Relaxed surfaces of NbVO5 (Pnma)

Miller indices refer to the conventional cell with roughly a = 11.9 Å, b = 5.5 Å, c = 7.0 Å. A slab's termination, or an adsorbate's site, needn't be the most stable one. Unless it was free, the lattice is the bulk crystal's, which may come from another functional.

A (100) slab (4 Nb, 20 O and 4 V atoms), relaxed in r2SCAN:
28
Lattice="5.5572 0 0 0 6.9797 0 0 0 27.7672" pbc="T T F"
O 1.389 0.073 7.55
V 1.389 6.625 9.062
O 2.836 5.683 9.418
O 5.5 5.683 9.418
O 1.389 1.091 10.092
Nb 4.168 4.811 10.492
O 2.826 3.422 10.785
O 5.51 3.422 10.785
Nb 1.389 2.415 11.453
O 4.168 5.783 12.053
O 2.788 1.223 12.513
O 5.548 1.223 12.513
V 4.168 0.384 12.942
O 1.389 3.526 13.17
O 4.168 0.036 14.597
V 1.389 3.874 14.825
O 0.01 4.713 15.254
O 2.769 4.713 15.254
O 1.389 2.293 15.714
Nb 4.168 5.905 16.315
O 0.047 6.912 16.983
O 2.732 6.912 16.983
Nb 1.389 1.321 17.276
O 4.168 4.581 17.676
O 0.057 2.194 18.349
O 2.721 2.194 18.349
V 4.168 3.136 18.705
O 4.168 3.563 20.217
